Relaxed surfaces of CdSn5Al12O24 (Pm)

Miller indices refer to the conventional cell with roughly a = 9.0 Å, b = 8.4 Å, c = 9.3 Å, beta = 122.3°. A slab's termination, or an adsorbate's site, needn't be the most stable one. Unless it was free, the lattice is the bulk crystal's, which may come from another functional.

A (100) slab (24 Al, 2 Cd, 48 O and 10 Sn atoms), relaxed in r2SCAN with the first 36 atoms held:
84
Lattice="8.5105 0 0 0 9.3442 0 0 0 29.4147" pbc="T T F"
Al 1.674 1.579 12.201
Al 6.837 1.579 12.201
Al 2.597 7.744 12.226
Al 5.914 7.744 12.226
Sn 0 5.326 12.262
Sn 4.255 4.161 12.353
O 2.13 9.337 12.718
O 6.38 9.337 12.718
O 0 1.732 12.872
O 4.255 7.637 12.9
O 2.713 2.784 13.039
O 5.797 2.784 13.039
O 1.595 6.535 13.058
O 6.915 6.535 13.058
Sn 0 0.581 14.634
Sn 4.255 8.871 14.604
Al 2.609 3.078 14.781
Al 5.901 3.078 14.781
Al 1.662 6.264 14.848
Al 6.848 6.264 14.848
O 2.297 4.706 15.199
O 6.214 4.706 15.199
O 0 6.537 15.382
O 1.501 1.936 15.534
O 7.009 1.936 15.534
O 4.255 2.879 15.484
O 2.738 7.514 15.548
O 5.772 7.514 15.548
Sn 4.255 4.219 17.132
Cd 0 7.837 17.198
Al 1.589 1.705 17.283
Al 6.921 1.705 17.283
Al 2.698 7.85 17.277
Al 5.813 7.85 17.277
O 1.829 9.34 17.556
O 6.682 9.34 17.556
O 1.977 0.126 6.514
O 6.534 0.126 6.514
Al 2.562 8.064 7.215
Al 5.949 8.064 7.215
Al 1.618 1.603 7.259
Al 6.893 1.603 7.259
O 0 2.095 7.494
O 4.255 8.016 7.631
O 1.651 6.888 7.943
O 6.859 6.888 7.943
O 2.772 2.563 7.969
O 5.739 2.563 7.969
Al 2.729 3.108 9.595
Al 5.781 3.108 9.595
Al 1.572 6.332 9.567
Al 6.938 6.332 9.567
Cd 0 3.259 9.763
O 1.838 4.619 9.754
O 6.672 4.619 9.754
Sn 4.255 8.731 9.842
O 4.255 3.226 10.419
O 0 6.535 10.399
O 1.69 1.982 10.493
O 6.821 1.982 10.493
O 2.732 7.395 10.48
O 5.778 7.395 10.48
O 0 1.933 17.996
O 2.739 2.816 18.019
O 5.771 2.816 18.019
O 1.711 6.656 18.035
O 6.799 6.656 18.035
O 4.255 8.005 18.019
Al 2.571 3.207 19.748
Al 5.939 3.207 19.748
Al 1.514 6.336 19.756
Al 6.997 6.336 19.756
Sn 0 0.748 19.932
O 1.618 4.626 20.142
O 6.893 4.626 20.142
Sn 4.255 8.535 20.144
O 4.255 3.658 20.221
O 0 6.891 20.305
O 1.438 2.128 20.566
O 7.072 2.128 20.566
O 2.966 6.951 20.576
O 5.545 6.951 20.576
Sn 0 3.725 21.409
Sn 4.255 5.546 21.543

A (10-1) slab (24 Al, 2 Cd, 48 O and 10 Sn atoms), relaxed in r2SCAN with the first 50 atoms held:
84
Lattice="8.5105 0 0 0 8.9464 0 0 0 32.0062" pbc="T T F"
O 2.713 1.504 11.527
O 5.797 1.504 11.527
Al 1.674 0.155 12.106
Al 6.837 0.155 12.106
Al 2.609 3.138 12.199
Al 5.901 3.138 12.199
O 0 0.806 12.331
Sn 4.255 5.737 12.475
O 4.255 3.629 12.74
O 1.501 3.173 13.566
O 7.009 3.173 13.566
O 2.13 8.701 13.725
O 6.38 8.701 13.725
Sn 0 1.692 14.239
O 2.705 5.794 14.173
O 5.805 5.794 14.173
Al 1.589 4.535 14.688
Al 6.921 4.535 14.688
Al 2.597 7.44 14.816
Al 5.914 7.44 14.816
O 0 5.318 14.919
Sn 4.255 1.108 15.119
O 4.255 7.956 15.264
O 1.829 3.861 16.282
O 6.682 3.861 16.282
O 1.595 7.507 16.282
O 6.915 7.507 16.282
O 2.738 1.192 16.77
O 5.772 1.192 16.77
Sn 0 6.192 16.888
Cd 0 2.763 17.368
Al 2.698 2.836 17.399
Al 5.813 2.836 17.399
O 0 0.534 17.51
Al 1.662 8.882 17.459
Al 6.848 8.882 17.459
O 4.255 3.537 17.706
Sn 4.255 5.653 17.924
O 1.701 2.918 18.822
O 6.81 2.918 18.822
O 2.297 8.356 18.967
O 6.214 8.356 18.967
O 2.713 5.506 19.455
O 5.797 5.506 19.455
Al 1.674 4.157 20.034
Al 6.837 4.157 20.034
Al 2.609 7.14 20.127
Al 5.901 7.14 20.127
O 0 4.808 20.26
Sn 4.255 0.792 20.403
Sn 4.255 5.153 8.292
Cd 0 0.418 8.459
O 1.962 0.367 8.473
O 6.549 0.367 8.473
O 2.719 6.347 9.034
O 5.792 6.347 9.034
Al 2.649 8.073 9.424
Al 5.861 8.073 9.424
O 4.255 8.645 9.777
O 0 5.725 9.905
Sn 4.255 1.755 9.964
Al 1.591 5.904 10.423
Al 6.92 5.904 10.423
O 1.769 7.723 10.95
O 6.741 7.723 10.95
O 2.325 4.563 11.216
O 6.185 4.563 11.216
O 4.255 7.638 20.606
O 1.619 7.193 21.542
O 6.892 7.193 21.542
O 1.824 3.676 21.688
O 6.687 3.676 21.688
O 2.671 0.932 22.022
O 5.84 0.932 22.022
Al 1.485 8.685 22.286
Al 7.026 8.685 22.286
Sn 0 4.728 22.464
Al 2.635 2.59 22.832
Al 5.876 2.59 22.832
O 0 0.116 23.076
O 4.255 2.999 23.06
O 1.484 2.529 24.119
O 7.026 2.529 24.119
Sn 0 1.567 24.973

A (010) slab (24 Al, 2 Cd, 48 O and 10 Sn atoms), relaxed in r2SCAN with the first 42 atoms held:
84
Lattice="8.8814 0 0 -4.0311 7.9868 0 0 0 29.8838" pbc="T T F"
O 4.283 0.687 11.445
Sn 6.434 0.794 11.445
O -0.06 3.549 11.445
Sn 2.042 3.618 11.445
Cd 5.318 4.072 11.445
O 4.441 6.126 11.445
O 2.108 1.993 12.946
Al 3.724 1.282 13.035
O 2.456 7.334 13.041
Al -0.555 4.029 13.119
O -2.195 4.589 13.146
Al 4.126 6.637 13.107
O 4.844 2.602 13.274
O 0.71 5.116 13.576
O -3.646 7.786 13.742
Al 1.117 6.733 14.042
Al 0.872 1.408 14.054
Al 5.379 4.021 14.143
O -0.464 2.564 14.158
O 4.076 5.205 14.183
O -0.199 7.913 14.15
O 1.576 1.213 15.7
Sn 7.116 1.743 15.7
O 5.969 3.533 15.7
Sn 2.565 4.535 15.7
O 1.748 6.474 15.7
Sn -1.741 7.199 15.7
O -0.464 2.564 17.243
O 4.076 5.205 17.218
Al 0.872 1.408 17.347
Al 5.379 4.021 17.258
O -0.199 7.913 17.251
Al 1.117 6.733 17.359
O -3.646 7.786 17.659
O 0.71 5.116 17.825
O 4.844 2.602 18.127
Al -0.555 4.029 18.282
O -2.195 4.589 18.255
Al 4.126 6.637 18.294
Al 3.724 1.282 18.366
O 2.456 7.334 18.36
O 2.108 1.993 18.455
Sn 7.306 1.95 6.918
O 5.966 3.354 7.116
O 1.669 1.179 7.349
O 1.864 6.576 7.295
Sn 2.375 4.658 7.362
Sn -1.967 7.217 7.537
Al 5.387 3.911 8.638
O 4.073 5.136 8.696
O -0.517 2.494 8.752
Al 0.857 1.389 8.866
Al 1.116 6.74 8.852
O -0.285 7.813 8.876
O -3.586 7.678 9.13
O 0.753 5.017 9.195
O 4.789 2.59 9.635
O -2.21 4.555 9.681
Al -0.572 3.987 9.757
Al 4.105 6.57 9.778
Al 3.675 1.276 9.881
O 2.453 7.303 9.905
O 2.047 1.964 10.042
Sn 6.442 0.814 19.943
O -0.109 3.517 19.946
O 4.426 6.035 19.927
O 4.298 0.703 19.964
Sn 2.01 3.649 20.006
Cd 5.381 4.042 19.959
O 2.089 1.947 21.433
O 2.432 7.268 21.437
Al 3.7 1.245 21.588
Al 4.079 6.537 21.599
Al -0.608 3.95 21.662
O -2.24 4.541 21.797
O 4.796 2.563 21.906
O 0.679 5.066 21.951
Al 0.619 1.356 22.139
Al 0.938 6.707 22.111
O -3.694 7.723 22.096
O -0.472 2.529 22.612
Al 5.201 4.057 22.595
O -0.131 7.891 22.629
O 4.014 5.223 22.74

A (001) slab (24 Al, 2 Cd, 48 O and 10 Sn atoms), relaxed in r2SCAN with the first 37 atoms held:
84
Lattice="8.5105 0 0 0 8.8814 0 0 0 30.315" pbc="T T F"
O 0 5.26 11.615
O 2.738 5.625 12.536
O 5.772 5.625 12.536
O 2.13 0.109 12.625
O 6.38 0.109 12.625
O 1.701 3.014 13.152
O 6.81 3.014 13.152
Sn 4.255 7.136 13.205
Al 1.674 1.374 13.712
Al 6.837 1.374 13.712
Al 2.698 4.322 13.72
Al 5.813 4.322 13.72
Cd 0 4.382 13.668
Sn 0 7.658 14.122
O 0 0.88 14.191
O 4.255 3.731 14.207
O 1.829 4.857 15.138
O 6.682 4.857 15.138
O 2.713 1.283 15.177
O 5.797 1.283 15.177
O 1.501 7.592 15.747
O 7.009 7.592 15.747
Sn 4.255 2.584 15.998
Al 2.609 8.828 16.333
Al 5.901 8.828 16.333
Al 1.589 5.977 16.458
Al 6.921 5.977 16.458
O 4.255 8.124 16.527
Sn 0 3.266 16.946
O 0 5.417 17.053
O 2.705 5.869 17.814
O 5.805 5.869 17.814
O 2.297 0.435 17.941
O 6.214 0.435 17.941
O 1.595 3.214 18.393
O 6.915 3.214 18.393
Sn 4.255 7.411 18.528
Sn 4.255 6.898 6.849
O 2.741 5.754 7.405
O 5.769 5.754 7.405
O 1.603 2.971 7.786
O 6.908 2.971 7.786
Al 2.657 4.261 8.252
Al 5.854 4.261 8.252
O 4.255 3.486 8.486
O 0 0.686 8.746
Al 1.497 1.608 8.718
Al 7.013 1.608 8.718
Sn 0 7.33 8.898
O 2.6 1.018 9.848
O 5.91 1.018 9.848
O 2.412 4.489 10.019
O 6.099 4.489 10.019
O 1.554 7.267 10.409
O 6.957 7.267 10.409
Sn 4.255 3.193 10.547
Al 2.603 8.598 10.992
Al 5.908 8.598 10.992
Al 1.661 5.614 11.104
Al 6.849 5.614 11.104
O 4.255 7.931 11.25
Al 2.638 4.518 18.946
Al 5.872 4.518 18.946
Al 1.66 1.548 19.116
Al 6.851 1.548 19.116
O 4.255 3.885 19.239
O 0 1.333 19.786
O 2.723 1.639 20.528
O 5.788 1.639 20.528
O 2.102 5.015 20.511
O 6.409 5.015 20.511
Sn 4.255 3.025 21.259
Al 1.565 6.275 21.43
Al 6.945 6.275 21.43
O 2.216 7.784 21.71
O 6.295 7.784 21.71
Al 2.695 0.557 21.961
Al 5.816 0.557 21.961
Sn 0 2.505 21.955
O 0 6.269 22.181
O 4.255 0.817 22.609
O 1.333 1.204 22.863
O 7.177 1.204 22.863
Cd 0 8.389 22.906

A (010) slab (48 Al, 4 Cd, 96 O and 20 Sn atoms), relaxed in r2SCAN with the first 96 atoms held:
168
Lattice="8.9464 0 0 -0.9429 15.8574 0 0 0 31.401" pbc="T T F"
O 7.469 1.204 11.445
Cd 5.241 1.346 11.445
Sn 1.812 1.827 11.445
O 2.685 3.796 11.445
Sn 6.312 4.475 11.445
O 7.198 6.383 11.445
O 2.525 9.133 11.445
Cd 0.296 9.275 11.445
Sn 5.814 9.756 11.445
O 6.687 11.724 11.445
Sn 1.367 12.404 11.445
O 2.253 14.312 11.445
O 4.831 5.148 12.946
O -0.114 13.077 12.946
O 0.496 2.432 13.041
Al 3.469 4.027 13.035
O 4.498 10.361 13.041
Al 7.471 11.955 13.035
Al 8.068 1.255 13.107
Al 7.848 6.609 13.119
O 0.141 7.821 13.146
Al 3.123 9.184 13.107
Al 2.904 14.537 13.119
O 4.142 15.749 13.146
O 4.142 2.432 13.274
O 8.144 10.361 13.274
O 8.249 4.99 13.576
O 3.304 12.919 13.576
O 3.649 7.676 13.742
O 7.651 15.605 13.742
Al 0.563 3.898 14.042
Al 4.565 11.827 14.042
Al 5.167 1.315 14.143
Al 4.865 6.516 14.054
Al 0.223 9.244 14.143
Al -0.079 14.444 14.054
O 6.812 1.945 14.183
O 2.21 4.541 14.15
O 6.499 7.188 14.158
O 1.867 9.873 14.183
O 6.211 12.47 14.15
O 1.555 15.117 14.158
Sn 2.351 0.79 15.7
O 4.467 1.008 15.7
O 0.047 3.451 15.7
Sn 6.895 3.596 15.7
O 4.374 5.975 15.7
Sn 2.267 6.24 15.7
Sn 6.353 8.719 15.7
O -0.478 8.937 15.7
O 4.049 11.379 15.7
Sn 1.95 11.524 15.7
O -0.57 13.904 15.7
Sn 6.268 14.168 15.7
O 6.812 1.945 17.218
O 6.499 7.188 17.243
O 1.867 9.873 17.218
O 1.555 15.117 17.243
Al 5.167 1.315 17.258
O 2.21 4.541 17.251
Al 4.865 6.516 17.347
Al 0.223 9.244 17.258
O 6.211 12.47 17.251
Al -0.079 14.444 17.347
Al 0.563 3.898 17.359
Al 4.565 11.827 17.359
O 3.649 7.676 17.659
O 7.651 15.605 17.659
O 8.249 4.99 17.825
O 3.304 12.919 17.825
O 4.142 2.432 18.127
O 8.144 10.361 18.127
Al 8.068 1.255 18.294
Al 7.848 6.609 18.282
O 0.141 7.821 18.255
Al 3.123 9.184 18.294
Al 2.904 14.537 18.282
O 4.142 15.749 18.255
O 0.496 2.432 18.36
Al 3.469 4.027 18.366
O 4.498 10.361 18.36
Al 7.471 11.955 18.366
O 4.831 5.148 18.455
O -0.114 13.077 18.455
O 7.469 1.204 19.956
Cd 5.241 1.346 19.956
Sn 1.812 1.827 19.956
O 2.685 3.796 19.956
Sn 6.312 4.475 19.956
O 7.198 6.383 19.956
O 2.525 9.133 19.956
Cd 0.296 9.275 19.956
Sn 5.814 9.756 19.956
O 6.687 11.724 19.956
Sn 1.367 12.404 19.956
O 2.253 14.312 19.956
Sn 6.371 8.617 7.018
O 8.255 9.066 7.136
O 4.132 11.208 7.348
Sn 2.198 11.738 7.36
O -0.672 13.77 7.352
Sn 6.411 14.396 7.58
O 6.844 1.859 8.632
Al 0.117 9.356 8.638
O 1.772 10.024 8.731
Al 5.251 1.366 8.805
O 2.157 4.443 8.766
O 6.455 7.229 8.783
Al -0.006 14.478 8.799
O 1.514 15.238 8.833
Al 4.586 11.873 8.886
O 6.152 12.655 8.918
O 3.678 7.901 9.119
Al 0.595 4.02 9.219
O 3.181 12.931 9.177
O 7.533 15.514 9.169
O 8.227 5.051 9.345
Al 4.883 6.81 9.361
O 4.195 2.499 9.518
O 8.079 10.418 9.633
O 0.113 7.919 9.683
Al 2.801 14.578 9.729
O 4.116 15.75 9.666
Al 8.02 1.226 9.755
Al 3.44 4.043 9.819
Al 7.871 6.683 9.767
Al 3.06 9.365 9.78
O 0.433 2.42 9.876
Al 7.493 12.041 9.879
O 4.753 5.231 10.009
O 4.463 10.486 9.998
O -0.071 13.127 10.021
O 0.461 2.558 21.403
O 4.874 5.198 21.38
O -0.191 13.16 21.392
Al 3.492 4.112 21.521
O 4.434 10.349 21.525
Al 8.005 1.436 21.621
Al 3.075 9.155 21.646
Al 7.442 11.971 21.582
Al 2.926 14.612 21.634
Al 7.746 6.649 21.671
O 0.114 7.821 21.735
O 4.114 15.848 21.718
O 4.078 2.489 21.768
O 8.197 10.428 21.883
Al -0.062 14.739 22.04
O 3.282 12.98 22.056
O 8.126 5.003 22.224
O 3.532 7.586 22.232
Al 4.597 11.949 22.182
O 7.679 15.83 22.282
Al 0.584 3.945 22.515
O 2.15 4.726 22.483
Al 4.939 6.55 22.602
O 6.458 7.309 22.568
Al 0.306 9.295 22.596
O 6.159 12.372 22.635
O 1.51 15.158 22.618
O 6.717 2.095 22.67
Al 5.062 1.427 22.763
O 1.899 9.788 22.769
Sn 2.409 6.468 23.821
Sn 7.142 3.81 24.041
O 4.273 5.842 24.049
O 0.13 3.279 24.053
O 4.253 1.137 24.265
Sn 2.369 0.688 24.383
